Relaxed structures: P42/mnm CrO2(110) on P42/mnm TiO2(110)

1 cell of CrO2(110) on 1 of TiO2(110), with [001] along [001]; the film is strained by +4.1% and +1.5% in the plane and −3.1% along its normal. The learned potential PET-MAD placed the film on the substrate, for up to three pairs of terminations. DFT then relaxed up to 6 Å on each side of the interface, with the rest of the substrate held and the rest of the film rigid, and the same atoms of each slab alone.

The interface (8 Cr, 40 O and 12 Ti atoms), relaxed in r2SCAN+rVV10:
60
Lattice="2.9574 0 0 0 6.4877 0 0 0 44.8" pbc="T T F"
O 0.01 6.484 6.94
Ti 1.497 0.003 8.001
O 1.484 2.026 8.067
O 1.485 4.46 8.073
Ti 0.004 3.245 8.395
O 0 0.003 9.478
O 0 3.242 10.192
Ti 0.012 6.487 11.33
O 1.478 1.298 11.439
O 1.478 5.187 11.439
Ti 1.478 3.243 11.55
O 0 3.244 12.726
O 0 0 13.43
Ti 1.479 0 14.7
O 1.479 1.974 14.7
Ti 0 3.244 14.7
O 1.479 4.514 14.7
O 0 0 15.97
O 0 3.244 16.674
Ti 0 0 17.944
O 1.479 1.27 17.944
Ti 1.479 3.244 17.944
O 1.479 5.218 17.944
O 0 3.244 19.214
O 0 0 19.918
Ti 1.46 0.018 21.184
O 1.48 1.975 21.188
Ti 2.922 3.257 21.19
O 1.478 4.513 21.188
O 0.001 0 22.45
O 0 3.244 23.163
Ti 2.926 0.001 24.422
O 1.477 1.27 24.43
Ti 1.443 3.246 24.43
O 1.477 5.216 24.429
O 0.001 3.243 25.699
O 2.955 6.487 26.381
O 1.481 1.98 27.607
Cr 0.006 3.243 27.612
O 1.481 4.507 27.608
Cr 1.475 6.485 27.587
O 2.955 6.486 28.796
O 0 3.244 29.47
Cr 0.008 0 30.654
O 1.484 1.268 30.672
Cr 1.478 3.243 30.679
O 1.484 5.22 30.672
O 0.001 3.243 31.907
O 0.001 -0.001 32.543
Cr 1.48 -0.001 33.735
O 1.48 1.963 33.735
Cr 0.001 3.243 33.735
O 1.48 4.524 33.735
O 0.001 -0.001 34.927
O 0.001 3.243 35.563
Cr 0.001 -0.001 36.755
O 1.48 1.28 36.755
Cr 1.48 3.243 36.755
O 1.48 5.207 36.755
O 0.001 3.243 37.947

The strained slab of P42/mnm CrO2(110) alone (8 Cr and 16 O atoms), relaxed in r2SCAN+rVV10:
24
Lattice="2.9574 0 0 0 6.4877 0 0 0 25.6" pbc="T T F"
O 0.002 0.001 7.013
O 1.481 4.464 8.049
Cr 1.488 6.485 8.025
O 1.481 2.021 8.052
Cr 0.001 3.242 8.293
O 0.004 0 9.36
O 0.005 3.243 10.044
Cr 2.957 0 11.204
O 1.482 1.269 11.239
O 1.482 5.215 11.241
Cr 1.485 3.245 11.292
O 0.005 3.244 12.482
O 0.005 0 13.118
Cr 1.484 0 14.31
O 1.484 1.963 14.31
Cr 0.005 3.244 14.31
O 1.484 4.524 14.31
O 0.005 0 15.502
O 0.005 3.244 16.138
Cr 0.005 0 17.33
O 1.484 1.28 17.33
Cr 1.484 3.244 17.33
O 1.484 5.207 17.33
O 0.005 3.244 18.522
